Relaxed surfaces of ScGaZnO4 (P2/m)

Miller indices refer to the conventional cell with roughly a = 5.6 Å, b = 3.3 Å, c = 8.5 Å, beta = 102.8°. A slab's termination, or an adsorbate's site, needn't be the most stable one. Unless it was free, the lattice is the bulk crystal's, which may come from another functional.

A (001) slab (4 Ga, 16 O, 4 Sc and 4 Zn atoms), relaxed in r2SCAN:
28
Lattice="3.2497 0 0 0 5.67 0 0 0 30.2071" pbc="T T F"
O 0 0.106 7.47
O 1.625 2.768 7.462
Zn 1.625 4.75 7.803
Ga 0 1.893 7.873
O 0 1.942 9.774
O 1.625 4.68 9.829
Sc 0 5.661 10.754
Sc 1.625 2.857 10.868
O 1.625 0.938 11.745
O 0 3.805 11.897
Zn 1.625 0.91 13.712
Ga 0 3.77 13.85
O 1.625 2.854 14.004
O 0 5.602 14.195
O 0 3.751 16.012
O 1.625 0.829 16.203
Ga 0 5.583 16.357
Zn 1.625 2.773 16.495
O 0 5.548 18.31
O 1.625 2.746 18.462
Sc 1.625 0.827 19.34
Sc 0 3.692 19.453
O 0 1.741 20.433
O 1.625 4.673 20.379
Ga 0 1.791 22.334
Zn 1.625 4.603 22.404
O 1.625 0.915 22.745
O 0 3.577 22.737

A (110) slab (8 Ga, 32 O, 8 Sc and 8 Zn atoms), relaxed in r2SCAN:
56
Lattice="6.5353 0 0 -1.7237 8.6462 0 0 0 24.9376" pbc="T T F"
O -0.06 1.679 7.311
O 3.248 1.526 7.385
Zn 3.2 3.483 7.774
Ga -0.024 3.469 7.922
O 0.014 5.347 7.911
O 3.125 5.428 7.939
Sc 4.879 0.814 8.308
Sc 1.591 0.851 8.329
O 1.558 3.088 8.742
Ga 1.577 6.056 8.721
Zn 4.815 6.119 8.668
O 4.888 3.18 8.758
O 4.793 8.074 8.917
O 1.558 7.918 8.953
O 1.65 1.023 10.382
O 4.884 1.153 10.374
Ga 4.868 3.104 10.596
O 4.89 5.341 10.57
O 1.508 5.479 10.552
Zn 1.61 3.012 10.653
Sc 4.811 8.566 11.046
Sc 1.549 8.547 11.052
O 3.297 3.248 11.547
O -0.083 3.379 11.485
Ga -0.08 5.541 11.555
Zn 3.214 5.596 11.571
O -0.083 7.449 11.89
O 3.179 7.549 11.913
O 0.017 0.775 13.024
O 3.279 0.875 13.047
Zn -0.019 2.728 13.366
Ga 3.275 2.783 13.383
O -0.102 5.076 13.39
O 3.278 4.945 13.452
Sc -0.077 8.423 13.886
Sc 3.196 8.404 13.892
Ga 4.863 5.22 14.342
Zn 1.586 5.312 14.285
O 1.688 2.845 14.386
O 4.841 2.983 14.368
O 4.847 7.171 14.563
O 1.546 7.301 14.555
O 4.937 0.25 16.02
O 1.637 0.407 15.984
Ga 1.619 2.268 16.217
O 4.843 5.145 16.179
O 1.638 5.236 16.195
Zn 4.916 2.205 16.269
Sc 1.604 7.473 16.608
Sc 4.851 7.51 16.629
O 0.071 2.896 16.999
O 3.181 2.977 17.026
Ga 3.219 4.855 17.015
Zn -0.005 4.841 17.164
O 3.256 6.645 17.626
O -0.052 6.798 17.553

A (20-1) slab (8 Ga, 32 O, 8 Sc and 8 Zn atoms), relaxed in r2SCAN:
56
Lattice="3.2497 0 0 0 17.2627 0 0 0 25.0866" pbc="T T F"
O 1.625 1.254 7.34
O 0 9.951 7.437
Zn 1.625 3.175 7.779
O 0 13.61 7.909
O 1.625 5.191 7.984
Ga 0 11.784 7.969
Sc 0 0.577 8.338
Sc 1.625 9.096 8.397
Zn 1.625 14.449 8.674
O 0 2.85 8.787
Ga 0 5.751 8.778
O 1.625 11.443 8.797
O 0 7.623 8.952
O 1.625 16.377 9.024
O 1.625 9.35 10.398
O 0 0.874 10.469
O 0 5.064 10.531
Ga 0 2.83 10.607
Zn 1.625 11.319 10.719
O 1.625 13.832 10.712
Sc 1.625 16.898 11.056
Sc 0 8.253 11.192
O 1.625 3.045 11.506
Zn 1.625 5.304 11.645
O 0 11.701 11.63
Ga 0 13.886 11.649
O 1.625 7.246 12.021
O 0 15.811 11.974
O 1.625 0.549 13.065
O 0 9.247 13.113
Zn 1.625 2.492 13.442
Ga 0 11.172 13.438
O 0 13.358 13.457
O 1.625 4.751 13.581
Sc 0 16.805 13.894
Sc 1.625 8.16 14.031
O 1.625 11.226 14.374
Zn 1.625 13.739 14.368
Ga 0 4.966 14.48
O 0 2.731 14.556
O 0 6.921 14.618
O 1.625 15.708 14.688
O 0 0.173 16.135
O 1.625 8.681 16.062
Ga 0 2.044 16.309
O 0 4.946 16.3
O 1.625 13.615 16.29
Zn 1.625 10.609 16.413
Sc 0 7.219 16.748
Sc 1.625 15.962 16.69
O 1.625 2.605 17.102
Ga 0 13.274 17.117
O 0 11.448 17.178
Zn 1.625 4.621 17.307
O 0 15.107 17.649
O 1.625 6.542 17.747
